Relaxed structures from a DFT study of an O vacancy holding one H in amorphous In-Ga oxide (In:Ga = 1:2)

They can include metastable forms and reference structures, such as a clean host or a free molecule. Learned potentials proposed many of the starting structures, and made any amorphous part.

A periodic cell (Ga48In24O108), relaxed in r2SCAN:
180
Lattice="13.1128 0 0 0 13.1128 0 0 0 13.1128" pbc="T T T"
O 7.681 11.778 0.018
Ga 6.337 8.511 0.05
O 10.981 3.999 0.162
Ga 1.798 6.891 0.195
O 1.964 11.015 0.293
O 5.243 4.081 0.374
In 11.603 10.763 0.416
O 8.174 3.304 0.511
O 3.136 5.712 0.487
In 13.037 3.933 0.564
Ga 1.124 12.672 0.641
In 6.992 5.044 0.707
O 11.185 7.247 0.836
O 2.931 2.661 0.915
In 11.307 1.03 0.98
O 5.762 0.762 1.077
O 4.782 8.708 1.06
O 7.677 9.022 1.18
In 9.174 7.604 1.314
In 3.953 10.901 1.257
Ga 9.644 3.883 1.513
O 10.145 9.8 1.527
Ga 4.072 1.406 1.634
O 13.022 2.093 1.595
O 0.985 7.746 1.57
O 8.738 5.504 1.85
In 8.438 11.001 1.801
O 3.289 12.901 1.932
In 3.809 4.363 1.968
Ga 12.494 6.98 2.05
O 12.935 5.212 2.208
O 10.196 2.349 2.327
O 10.828 12.546 2.267
O 5.556 5.94 2.39
O 12.639 10.262 2.389
O 5.784 11.288 2.465
O 0.636 12.828 2.465
O 8.225 13.02 2.467
Ga 4.728 7.709 2.626
Ga 6.433 13.07 2.627
O 2.863 10.366 2.961
O 4.467 2.549 3.1
In 1.333 9.046 3.153
Ga 11.062 9.31 3.154
O 9.862 7.844 3.271
Ga 0.218 1.519 3.363
Ga 12.251 11.854 3.394
O 3.154 7.396 3.484
O 2.425 4.218 3.552
O 12.433 7.989 3.625
In 9.792 0.78 3.731
Ga 0.669 4.663 3.719
In 2.311 12.311 3.747
O 8.083 10.277 3.791
O 6.986 3.641 3.916
Ga 6.465 5.382 3.919
O 5.852 8.522 3.884
Ga 6.251 10.312 3.971
O 12.796 3.174 4.158
O 5.934 0.523 4.306
O 1.888 1.317 4.26
O 12.015 0.493 4.352
O 10.826 10.7 4.378
Ga 5.71 2.359 4.545
Ga 9.518 6.601 4.535
O 10.034 4.824 4.587
O 7.675 6.556 4.618
Ga 2.777 2.844 4.788
O 0.405 11.459 4.849
Ga 9.144 11.072 5.033
O 0.518 5.824 5.057
Ga 11.359 3.583 5.233
O 8.674 12.817 5.178
O 10.07 2.254 5.334
O 5.272 5.911 5.261
Ga 3.051 7.412 5.332
O 1.536 8.535 5.303
In 8.473 3.517 5.446
Ga 6.211 7.585 5.512
O 2.9 11.596 5.55
O 6.063 11.161 5.605
O 4.416 3.229 5.694
In 12.602 7.475 5.709
O 10.334 7.324 6.044
Ga 6.955 13.097 6.024
O 6.915 1.997 6.091
O 4.518 8.299 6.134
In 12.728 12.833 6.239
O 1.805 3.411 6.302
Ga 4.441 11.48 6.444
Ga 4.273 4.969 6.532
O 2.746 5.966 6.488
In 1.367 10.243 6.475
O 12.15 4.28 6.709
O 12.241 9.267 6.678
O 9.13 10.292 6.744
Ga 0.937 5.07 6.779
O 7.685 4.646 6.962
O 7.283 7.931 6.974
Ga 10.489 8.995 6.954
O 4.985 13.08 7.141
O 12.981 1.386 7.449
O 10.946 12.757 7.423
O -0.001 6.556 7.578
O 7.781 12.583 7.65
O 3.538 10.323 7.665
Ga 1.328 2.428 7.813
In 6.327 3.12 7.767
In 8.585 6.365 7.777
O 0.855 11.796 7.777
Ga 4.652 8.778 7.905
Ga 7.771 9.457 8.004
O 5.076 4.695 8.166
Ga 9.5 11.823 8.267
O 9.473 8.238 8.395
Ga 11.835 4.374 8.533
O 1.349 9.193 8.504
O 6.032 9.851 8.49
Ga 4.043 0.601 8.574
Ga 11.518 0.996 8.583
O 0.734 4.036 8.623
O 9.986 5.036 8.568
O 2.627 1.643 8.726
O 7.945 2.402 8.79
O 4.531 7.224 8.829
O 10.985 2.677 8.905
Ga 0.372 7.698 8.95
O 10.997 10.509 8.921
O 5.508 1.631 9.198
Ga 9.324 3.427 9.161
Ga 2.491 10.607 9.245
In 7.418 0.474 9.419
O 8.514 10.523 9.352
In 12.774 11.35 9.403
O 9.478 0.04 9.724
Ga 5.622 5.844 9.681
O 7.44 6.443 9.687
Ga 10.362 9.055 9.838
O 3.674 12.263 9.801
O 1.487 6.638 9.991
O 11.952 8.04 10.001
O 12.115 0.1 10.119
O 3.664 9.592 10.26
O 12.015 4.851 10.39
In 5.382 10.645 10.384
In 3.238 7.601 10.476
O 1.261 10.946 10.642
In 1.033 4.691 10.67
O 5.788 4.221 10.815
O 6.663 12.191 10.764
Ga 5.505 2.453 10.903
O 9.206 3.533 11.009
Ga 8.359 7.042 11.184
Ga 10.616 12.949 11.193
O 2.977 3.984 11.26
O 4.772 6.495 11.31
O 9.286 8.69 11.295
Ga 10.616 4.578 11.548
In 8.301 10.637 11.478
O 7.005 1.461 11.633
O 6.532 9.369 11.577
Ga 3.41 12.879 11.565
O 4.143 1.509 11.667
O 9.965 6.27 11.703
O 10.313 11.269 11.857
O 0.683 3.046 12.004
In 11.901 7.345 11.977
Ga 4.287 4.931 12.135
Ga 8.581 2.256 12.207
Ga 2.437 2.404 12.246
O 2.257 8.292 12.221
Ga 1.277 9.849 12.17
O 1.964 0.51 12.392
O 10.036 1.123 12.414
O 12.646 9.334 12.419
O 4.661 11.824 12.49
O 0.349 5.927 12.559
Ga 6.326 12.913 12.597
O 7.328 6.866 12.771
O 12.477 12.613 13.079

A periodic cell (Ga48HIn24O107, charge +1), relaxed in r2SCAN:
180
Lattice="13.1128 0 0 0 13.1128 0 0 0 13.1128" pbc="T T T"
O 7.713 11.722 0.012
O 12.422 12.545 0.189
O 1.98 11.04 0.328
Ga 2.018 7.06 0.44
In 11.583 10.634 0.429
O 10.917 4.104 0.517
In 7.066 5.041 0.481
O 8.253 3.301 0.721
In 12.982 3.965 0.708
O 3.439 5.898 0.698
O 11.341 7.255 0.731
Ga 1.103 12.682 0.694
O 7.735 8.924 0.903
O 5.899 0.807 1.026
O 2.997 2.923 0.975
In 9.268 7.501 1.055
In 11.294 0.977 1.21
O 4.777 8.724 1.162
In 3.965 10.927 1.268
Ga 4.261 1.648 1.467
O 10.103 9.868 1.628
O 13.05 2.05 1.692
O 1.118 7.918 1.796
In 8.253 10.843 1.806
O 3.483 13.105 1.836
Ga 9.653 4.003 1.934
O 8.538 5.589 1.874
Ga 12.575 7.081 2.082
In 3.845 4.567 2.29
O 13.083 5.322 2.259
O 5.773 5.735 2.37
O 5.78 11.284 2.427
O 10.197 2.292 2.505
O 12.476 10.297 2.546
O 8.164 12.917 2.454
Ga 4.951 7.518 2.571
O 0.817 12.759 2.561
Ga 6.375 13.1 2.64
O 10.881 12.63 2.744
O 4.818 2.785 2.877
O 9.586 7.813 3.107
O 2.965 10.548 3.091
Ga 10.865 9.202 3.267
In 1.182 9.466 3.253
Ga 0.308 1.575 3.455
O 3.501 6.905 3.47
Ga 12.426 11.95 3.554
O 2.393 4.245 3.733
O 10.29 4.859 3.669
O 12.177 7.861 3.717
In 2.679 12.609 3.656
In 9.491 0.766 3.761
Ga 0.649 4.71 3.791
Ga 7.016 5.303 3.827
O 7.92 10.327 3.846
O 5.964 8.461 3.853
Ga 6.085 10.323 3.989
Ga 9.116 6.384 4.125
O 2.024 1.498 4.207
O 12.804 3.206 4.224
O 5.789 0.586 4.283
O 7.223 3.498 4.315
Ga 5.709 2.427 4.531
O 12.536 0.439 4.649
Ga 11.085 3.587 4.772
O 10.501 10.104 4.867
Ga 2.652 2.957 5.037
O 0.28 11.052 4.966
O 0.589 5.937 5.105
Ga 3.059 7.494 5.144
O 1.654 8.612 5.098
Ga 8.934 11.112 5.129
O 10.006 2.199 5.298
O 5.793 5.846 5.313
O 8.401 12.851 5.263
Ga 6.104 7.675 5.547
O 5.686 11.218 5.541
O 4.361 3.331 5.581
In 11.883 6.714 5.643
O 2.647 12.431 5.694
O 9.816 7.121 5.83
O 4.468 8.323 6.072
In 8.345 2.822 6.209
In 0.577 12.803 6.248
O 11.408 4.626 6.274
Ga 4.455 5.049 6.327
H 7.063 5.115 6.302
Ga 6.661 13.029 6.26
O 6.511 1.896 6.416
O 2.925 6.055 6.365
Ga 4.094 11.593 6.439
O 1.661 3.532 6.527
Ga 10.202 8.961 6.513
In 0.591 9.664 6.528
Ga 1.262 5.327 6.723
O 11.981 8.521 6.787
O 8.893 10.342 6.823
O 7.726 4.735 6.921
O 7.27 7.928 6.893
O 4.942 12.953 7.328
O 3.323 10.296 7.468
O 10.885 12.722 7.502
O 0.15 1.162 7.654
O 12.972 6.116 7.685
In 8.677 6.411 7.796
O 7.717 12.602 7.778
Ga 4.5 8.855 7.884
O 0.81 11.379 7.885
O 5.066 4.812 7.995
Ga 7.666 9.448 8.028
Ga 1.32 2.499 8.094
Ga 11.779 4.423 8.1
O 9.457 8.27 8.23
In 6.127 3.116 8.283
O 1.305 8.763 8.334
Ga 9.468 11.816 8.341
O 5.926 9.886 8.444
Ga 11.565 0.964 8.478
O 8.166 2.494 8.464
O 2.899 1.924 8.644
O 11.014 2.696 8.585
O 10.064 5.082 8.737
O 4.408 7.251 8.728
Ga 4.099 0.617 8.768
O 0.361 3.867 8.899
Ga 0.082 7.521 8.907
O 10.959 10.494 8.929
Ga 2.184 10.409 8.988
Ga 9.481 3.405 9.335
O 8.487 10.438 9.405
In 7.427 0.523 9.544
O 5.561 1.527 9.501
In 12.602 11.451 9.547
Ga 5.538 5.863 9.552
O 7.333 6.552 9.56
Ga 10.243 9.018 9.748
O 9.395 0.011 9.879
O 3.635 12.351 9.946
O 11.828 8.029 10.022
O 3.543 9.554 9.96
O 1.194 6.646 10.139
O 12.039 0.214 10.197
O 6.122 4.061 10.221
In 3.054 7.563 10.339
In 5.219 10.719 10.332
O 1.161 10.762 10.544
In 0.805 4.677 10.847
O 6.619 12.174 10.803
O 11.842 5.331 11.106
O 4.487 6.262 11.063
O 9.403 3.382 11.155
Ga 8.013 7.068 11.195
O 9.184 8.54 11.229
Ga 5.616 2.666 11.34
O 2.818 3.996 11.34
Ga 10.557 12.941 11.301
O 6.365 9.418 11.513
In 8.247 10.542 11.492
O 7.122 1.497 11.719
Ga 3.46 12.986 11.694
O 4.171 1.606 11.909
In 12.308 7.267 11.943
O 10.347 11.188 11.857
Ga 10.37 4.755 11.988
O 0.552 3.022 12.151
Ga 1.368 9.863 12.165
Ga 4.042 4.996 12.267
O 9.101 6.034 12.312
O 2.407 8.331 12.256
Ga 2.352 2.464 12.386
O 1.932 0.56 12.466
Ga 8.669 2.214 12.46
O 6.691 6.836 12.536
O 12.779 9.286 12.506
O 4.655 11.82 12.539
O 10.056 1.016 12.638
Ga 6.378 12.874 12.597
O 0.707 5.956 12.819
O 5.437 3.93 12.863
Ga 6.19 8.534 13.091

A periodic cell (Ga48HIn24O107, charge +1), relaxed in HSE06:
180
Lattice="13.1128 0 0 0 13.1128 0 0 0 13.1128" pbc="T T T"
O 7.7 11.696 0.008
O 12.406 12.534 0.205
O 1.986 11.049 0.297
Ga 2.01 7.06 0.437
In 11.577 10.626 0.421
O 10.909 4.115 0.516
In 7.038 5.042 0.505
O 8.248 3.325 0.685
In 12.957 3.952 0.712
O 3.418 5.883 0.699
O 11.342 7.279 0.739
Ga 1.085 12.669 0.679
O 7.778 8.92 0.883
O 5.903 0.805 1.032
O 3.017 2.915 0.98
In 9.27 7.472 1.054
In 11.275 0.966 1.22
O 4.812 8.721 1.173
In 3.963 10.947 1.276
Ga 4.272 1.644 1.492
O 13.01 2.053 1.703
O 10.122 9.907 1.651
O 1.117 7.913 1.797
In 8.264 10.836 1.796
Ga 9.638 3.998 1.922
O 8.533 5.587 1.855
O 3.519 13.104 1.877
Ga 12.577 7.077 2.081
O 13.094 5.319 2.241
In 3.837 4.561 2.286
O 5.756 5.736 2.381
O 5.766 11.285 2.438
O 10.151 2.279 2.479
O 0.819 12.766 2.545
O 8.165 12.898 2.452
Ga 4.955 7.528 2.59
O 12.491 10.297 2.562
Ga 6.38 13.089 2.639
O 10.896 12.661 2.778
O 4.818 2.797 2.884
O 9.589 7.811 3.089
O 2.934 10.56 3.065
In 1.184 9.456 3.244
Ga 10.867 9.199 3.265
Ga 0.307 1.584 3.457
O 3.503 6.934 3.484
Ga 12.44 11.954 3.556
O 2.386 4.255 3.726
O 10.277 4.852 3.658
O 12.165 7.846 3.71
In 2.652 12.609 3.652
In 9.472 0.769 3.756
Ga 0.641 4.714 3.783
Ga 6.997 5.314 3.846
O 7.916 10.338 3.833
O 5.956 8.471 3.881
Ga 6.09 10.331 3.993
Ga 9.116 6.385 4.11
O 2.03 1.515 4.186
O 12.789 3.216 4.21
O 5.83 0.604 4.283
O 7.204 3.514 4.328
Ga 5.704 2.436 4.534
O 12.58 0.437 4.658
Ga 11.074 3.595 4.772
O 10.483 10.088 4.861
Ga 2.645 2.968 5.03
O 0.271 11.058 4.98
O 0.573 5.934 5.099
O 1.653 8.623 5.091
Ga 8.929 11.107 5.125
Ga 3.059 7.506 5.156
O 9.971 2.222 5.277
O 5.791 5.861 5.326
O 8.408 12.845 5.256
O 5.678 11.233 5.534
O 4.351 3.341 5.573
In 11.876 6.711 5.642
Ga 6.1 7.684 5.569
O 2.649 12.432 5.681
O 9.813 7.114 5.815
O 4.463 8.315 6.101
In 8.325 2.843 6.204
O 11.42 4.628 6.269
Ga 4.459 5.049 6.332
H 7.081 5.139 6.294
In 0.593 12.793 6.254
Ga 6.662 13.044 6.254
O 6.505 1.909 6.423
O 2.923 6.046 6.356
Ga 4.093 11.6 6.44
O 1.653 3.53 6.525
Ga 10.18 8.946 6.489
In 0.554 9.65 6.508
Ga 1.26 5.325 6.707
O 11.959 8.514 6.761
O 8.89 10.336 6.815
O 7.764 4.768 6.887
O 7.278 7.939 6.903
O 4.937 12.958 7.327
O 3.335 10.305 7.477
O 10.894 12.704 7.541
O 0.161 1.142 7.665
O 12.984 6.104 7.685
In 8.681 6.416 7.808
O 7.723 12.624 7.768
Ga 4.497 8.853 7.908
O 0.797 11.355 7.869
O 5.103 4.807 7.984
Ga 7.665 9.464 8.027
Ga 1.318 2.496 8.094
Ga 11.783 4.415 8.093
O 9.465 8.269 8.224
In 6.124 3.101 8.296
O 1.288 8.75 8.298
O 8.16 2.521 8.449
Ga 9.463 11.82 8.359
Ga 11.573 0.964 8.485
O 5.924 9.876 8.462
O 2.895 1.905 8.627
O 11.012 2.69 8.572
O 10.073 5.078 8.725
O 4.422 7.243 8.747
Ga 4.1 0.609 8.777
O 0.352 3.851 8.909
Ga 0.12 7.487 8.921
Ga 2.164 10.364 8.965
O 10.954 10.495 8.988
Ga 9.485 3.406 9.321
O 8.463 10.47 9.39
In 7.413 0.5 9.543
O 5.569 1.516 9.497
In 12.607 11.463 9.523
Ga 5.548 5.851 9.557
O 7.349 6.523 9.572
Ga 10.279 8.98 9.738
O 9.378 0.021 9.89
O 3.542 9.539 9.944
O 11.859 7.996 10.027
O 3.654 12.357 9.97
O 1.256 6.612 10.111
O 12.027 0.2 10.201
O 6.097 4.044 10.221
In 5.214 10.713 10.335
In 3.087 7.552 10.363
O 1.147 10.733 10.516
O 6.6 12.173 10.809
In 0.804 4.675 10.852
O 9.408 3.389 11.141
O 11.856 5.329 11.119
O 4.51 6.254 11.077
Ga 8.031 7.063 11.194
O 9.175 8.552 11.185
Ga 10.544 12.939 11.305
Ga 5.621 2.66 11.354
O 2.809 4.001 11.352
O 6.359 9.428 11.525
In 8.248 10.538 11.476
O 7.122 1.494 11.724
Ga 3.468 12.995 11.707
O 4.164 1.617 11.897
O 10.321 11.203 11.887
Ga 10.373 4.752 11.981
In 12.293 7.263 11.962
O 0.565 3.039 12.173
Ga 1.363 9.862 12.151
Ga 4.037 4.992 12.271
O 9.158 6.076 12.297
O 2.401 8.331 12.252
Ga 8.672 2.22 12.444
Ga 2.359 2.469 12.399
O 1.943 0.565 12.487
O 6.728 6.834 12.549
O 12.776 9.289 12.504
O 10.063 1.031 12.634
O 4.654 11.834 12.563
Ga 6.38 12.863 12.607
O 0.697 5.978 12.809
O 5.436 3.938 12.864
Ga 6.218 8.535 13.099

A periodic cell (Ga48HIn24O107, charge +1), relaxed in r2SCAN:
180
Lattice="13.1128 0 0 0 13.1128 0 0 0 13.1128" pbc="T T T"
Ga 6.226 8.606 0.035
O 7.808 11.883 0.032
O 12.608 12.486 0.061
Ga 2.028 6.944 0.322
O 2.044 11.004 0.321
In 11.768 10.62 0.409
O 10.975 4.159 0.462
O 11.316 7.13 0.508
In 13.059 3.89 0.586
O 8.368 3.368 0.744
O 3.447 5.833 0.69
Ga 1.271 12.692 0.744
O 7.802 9.166 0.814
O 3.035 2.839 0.885
In 9.354 7.785 0.909
O 5.75 0.733 1.107
In 11.443 0.831 1.095
O 4.81 8.753 1.215
In 3.967 10.902 1.305
O 10.253 9.742 1.486
Ga 4.082 1.467 1.565
O 0.02 2.009 1.599
O 8.227 6.023 1.579
O 1.018 7.768 1.588
In 8.635 11.105 1.773
O 3.13 13.011 1.827
Ga 9.813 3.806 1.893
Ga 12.495 6.924 1.904
H 7.471 6.397 2.054
In 3.98 4.391 2.155
O 13.063 5.206 2.197
O 10.378 2.139 2.405
O 10.762 12.348 2.354
O 12.638 10.135 2.524
O 5.693 11.354 2.527
O 8.195 13.071 2.494
O 5.583 5.829 2.614
O 0.57 12.745 2.568
Ga 4.791 7.59 2.692
Ga 6.41 13.106 2.699
O 4.627 2.549 3.019
O 9.658 7.796 3.046
O 2.828 10.422 3.004
In 1.31 9.044 3.183
Ga 10.992 9.14 3.197
Ga 0.179 1.485 3.411
O 10.123 4.782 3.506
O 3.183 7.375 3.513
Ga 12.212 11.729 3.509
O 2.446 4.176 3.592
O 12.245 7.724 3.593
Ga 0.708 4.666 3.738
O 8.084 10.339 3.693
In 2.317 12.362 3.731
In 9.736 0.69 3.776
O 5.946 8.486 3.918
Ga 6.262 10.322 3.941
O 12.786 3.176 4.146
Ga 6.82 5.402 4.098
Ga 9.081 6.444 4.12
O 1.851 1.326 4.305
O 7.083 3.579 4.258
O 11.965 0.444 4.4
O 5.949 0.546 4.397
O 10.777 10.493 4.483
Ga 5.706 2.372 4.637
Ga 11.103 3.649 4.709
Ga 2.693 2.847 4.871
O 0.293 11.405 5.033
O 0.645 5.826 5.11
Ga 9.089 11.033 5.051
O 9.969 2.303 5.208
O 1.471 8.603 5.245
Ga 2.931 7.496 5.329
O 8.634 12.783 5.267
O 5.534 5.989 5.373
O 4.344 3.283 5.61
In 12.044 6.842 5.618
O 6.043 11.127 5.602
O 2.859 11.79 5.569
Ga 5.941 7.782 5.653
O 9.894 7.15 5.785
In 8.34 3.104 6.012
O 11.375 4.692 6.195
O 4.321 8.469 6.167
Ga 6.89 13.076 6.192
In 12.697 12.853 6.318
O 6.684 1.925 6.414
O 1.716 3.435 6.366
Ga 4.404 4.983 6.44
Ga 4.425 11.542 6.4
O 2.864 6.009 6.47
In 1.463 10.255 6.464
O 9.079 10.234 6.737
Ga 1.216 5.185 6.815
O 7.273 7.988 6.842
Ga 10.273 8.789 6.79
O 12.063 8.576 6.888
O 7.582 4.667 7.05
O 5.065 13.025 7.244
O 10.943 12.876 7.504
O 13.094 1.318 7.567
O 12.914 6.2 7.622
O 3.458 10.469 7.602
In 8.514 6.352 7.75
O 7.822 12.532 7.769
Ga 1.368 2.442 7.916
Ga 11.748 4.563 8.047
Ga 4.474 8.924 8.028
Ga 7.702 9.463 7.999
O 0.919 11.661 7.982
O 4.897 4.693 8.143
In 6.358 3.259 8.284
O 9.376 8.191 8.342
O 1.416 8.994 8.345
Ga 9.536 11.831 8.346
O 5.983 9.908 8.466
O 8.256 2.403 8.611
O 0.559 4.025 8.609
Ga 13.109 7.837 8.594
Ga 4.182 0.666 8.674
Ga 11.58 1.081 8.679
O 2.791 1.769 8.714
O 10.018 5.131 8.691
O 4.353 7.243 8.673
O 11.144 2.84 8.766
O 10.97 10.575 8.887
Ga 2.38 10.734 9.154
O 5.625 1.605 9.431
Ga 9.507 3.461 9.356
O 8.549 10.405 9.428
In 7.492 0.552 9.498
Ga 5.458 5.887 9.545
O 7.214 6.652 9.501
In 12.697 11.367 9.567
O 9.493 0.021 9.83
Ga 10.196 9.115 9.789
O 11.823 8.194 9.909
O 3.684 12.323 9.86
O 1.021 6.78 10.048
O 3.642 9.567 9.982
O 12.104 0.155 10.227
In 2.927 7.595 10.219
O 6.243 4.14 10.313
In 5.313 10.751 10.36
O 1.261 10.868 10.646
In 0.857 4.695 10.686
O 6.689 12.237 10.807
O 11.853 5.319 10.949
O 4.395 6.312 11.02
Ga 7.95 7.178 11.099
O 9.465 3.348 11.184
Ga 5.637 2.664 11.272
O 2.869 4.009 11.268
O 9.21 8.547 11.31
Ga 10.601 12.885 11.289
O 6.42 9.471 11.541
In 8.268 10.567 11.584
Ga 3.492 12.972 11.625
In 12.438 7.259 11.704
O 7.132 1.539 11.816
O 4.197 1.597 11.763
Ga 10.424 4.787 11.918
O 10.388 11.149 11.868
O 0.598 3.001 11.976
O 8.976 5.906 12.066
Ga 4.069 5.019 12.222
O 2.434 8.272 12.206
Ga 1.44 9.829 12.184
Ga 2.406 2.44 12.251
O 1.987 0.548 12.404
O 12.837 9.245 12.406
Ga 8.744 2.192 12.477
O 6.659 6.945 12.452
O 4.69 11.843 12.527
O 10.113 0.98 12.604
Ga 6.386 12.934 12.625
O 0.735 5.842 12.682
O 5.458 3.962 12.877
In 7.251 5.014 13.093

A periodic cell (Ga48HIn24O107, charge +1), relaxed in HSE06:
180
Lattice="13.1128 0 0 0 13.1128 0 0 0 13.1128" pbc="T T T"
Ga 6.244 8.622 0.023
O 7.805 11.866 0.019
O 12.609 12.476 0.093
Ga 2.023 6.946 0.335
O 2.064 11.018 0.304
In 11.76 10.619 0.408
O 10.957 4.169 0.464
O 11.302 7.158 0.527
In 13.021 3.885 0.591
O 8.369 3.379 0.726
O 3.435 5.82 0.692
Ga 1.273 12.687 0.749
O 7.821 9.171 0.801
O 3.059 2.849 0.889
In 9.36 7.811 0.957
O 5.763 0.732 1.107
In 11.434 0.826 1.099
O 4.844 8.774 1.213
In 3.979 10.93 1.304
O 10.258 9.769 1.512
Ga 4.107 1.482 1.563
O 13.098 2.016 1.618
O 8.233 6.04 1.558
O 1.026 7.759 1.619
In 8.619 11.098 1.764
O 3.153 13.031 1.846
Ga 9.804 3.798 1.892
Ga 12.491 6.938 1.912
H 7.482 6.397 2.046
In 3.962 4.403 2.172
O 13.053 5.212 2.172
O 10.352 2.13 2.393
O 10.784 12.371 2.377
O 12.645 10.142 2.539
O 5.696 11.361 2.535
O 8.204 13.051 2.492
O 5.583 5.834 2.604
O 0.595 12.757 2.581
Ga 4.829 7.61 2.68
Ga 6.422 13.108 2.693
O 4.654 2.579 2.996
O 2.821 10.456 2.976
O 9.636 7.824 3.07
In 1.322 9.08 3.162
Ga 10.994 9.155 3.215
Ga 0.174 1.49 3.42
O 10.117 4.778 3.504
O 3.225 7.404 3.49
Ga 12.225 11.74 3.513
O 2.43 4.168 3.606
O 12.208 7.72 3.595
Ga 0.694 4.667 3.704
O 8.087 10.359 3.695
In 2.34 12.39 3.73
In 9.737 0.686 3.77
O 5.967 8.5 3.926
Ga 6.271 10.337 3.948
O 12.778 3.19 4.142
Ga 6.818 5.402 4.072
Ga 9.082 6.444 4.117
O 1.838 1.344 4.335
O 7.061 3.583 4.262
O 11.972 0.46 4.41
O 5.959 0.561 4.383
O 10.782 10.507 4.487
Ga 5.683 2.376 4.624
Ga 11.097 3.655 4.716
Ga 2.647 2.868 4.921
O 0.632 5.869 5.037
Ga 9.098 11.036 5.056
O 0.282 11.423 5.052
O 9.945 2.321 5.189
O 1.515 8.646 5.21
Ga 2.98 7.552 5.292
O 8.639 12.785 5.259
O 5.567 5.992 5.365
O 2.872 11.775 5.548
O 4.32 3.288 5.599
In 12.024 6.822 5.618
O 6.038 11.153 5.598
Ga 5.978 7.779 5.65
O 9.886 7.12 5.781
In 8.309 3.1 5.981
O 11.419 4.691 6.197
O 4.366 8.469 6.171
Ga 6.89 13.074 6.186
In 12.684 12.867 6.313
O 6.674 1.923 6.409
O 1.682 3.487 6.421
Ga 4.423 4.993 6.414
O 2.899 6.035 6.386
In 1.469 10.277 6.444
Ga 4.422 11.546 6.412
Ga 1.245 5.261 6.7
O 9.081 10.204 6.727
Ga 10.254 8.75 6.786
O 7.292 7.972 6.854
O 12.037 8.513 6.897
O 7.621 4.64 7.075
O 5.055 13.024 7.254
O 10.96 12.834 7.522
O 13.102 1.294 7.583
O 12.998 6.166 7.611
O 3.459 10.456 7.597
In 8.521 6.326 7.781
O 7.83 12.529 7.756
Ga 1.328 2.469 7.972
Ga 4.475 8.911 8.032
Ga 7.701 9.451 8.001
O 0.926 11.643 7.986
Ga 11.773 4.505 8.051
O 4.921 4.702 8.107
In 6.345 3.244 8.283
O 9.38 8.166 8.347
O 1.405 8.997 8.31
Ga 9.533 11.812 8.363
O 5.982 9.888 8.475
Ga 0.028 7.802 8.606
Ga 4.166 0.66 8.685
Ga 11.578 1.058 8.677
O 2.793 1.781 8.666
O 8.214 2.388 8.653
O 11.074 2.784 8.68
O 0.444 3.94 8.744
O 10.046 5.105 8.693
O 4.336 7.237 8.687
O 10.97 10.563 8.928
Ga 2.343 10.664 9.136
Ga 9.493 3.44 9.342
O 5.617 1.593 9.428
O 8.546 10.395 9.413
In 7.476 0.533 9.481
Ga 5.455 5.872 9.538
O 7.211 6.638 9.501
In 12.697 11.381 9.549
Ga 10.215 9.08 9.782
O 9.47 13.104 9.839
O 11.843 8.166 9.913
O 3.686 12.328 9.879
O 3.638 9.556 9.979
O 1.051 6.78 10.053
O 12.082 0.141 10.231
O 6.212 4.127 10.284
In 2.951 7.581 10.256
In 5.301 10.758 10.347
O 1.236 10.825 10.63
In 0.839 4.703 10.717
O 6.678 12.236 10.797
O 11.851 5.336 10.992
O 4.408 6.296 11.025
Ga 7.954 7.168 11.093
O 9.497 3.316 11.17
Ga 5.642 2.658 11.266
O 2.846 4.022 11.287
O 9.202 8.543 11.285
Ga 10.579 12.877 11.293
O 6.413 9.504 11.543
In 8.269 10.566 11.561
Ga 3.499 12.988 11.632
In 12.431 7.264 11.726
O 7.129 1.536 11.824
O 4.186 1.617 11.756
Ga 10.41 4.773 11.91
O 10.375 11.153 11.894
O 0.601 3.015 12.014
O 8.945 5.861 12.019
Ga 4.067 5.009 12.228
O 2.434 8.276 12.224
Ga 1.438 9.832 12.189
Ga 2.404 2.452 12.271
O 1.998 0.557 12.428
O 12.842 9.24 12.441
Ga 8.743 2.192 12.47
O 6.672 6.962 12.45
O 4.694 11.868 12.541
O 10.112 0.977 12.609
Ga 6.394 12.928 12.62
O 0.722 5.871 12.69
O 5.48 3.974 12.851
In 7.252 5.027 13.088
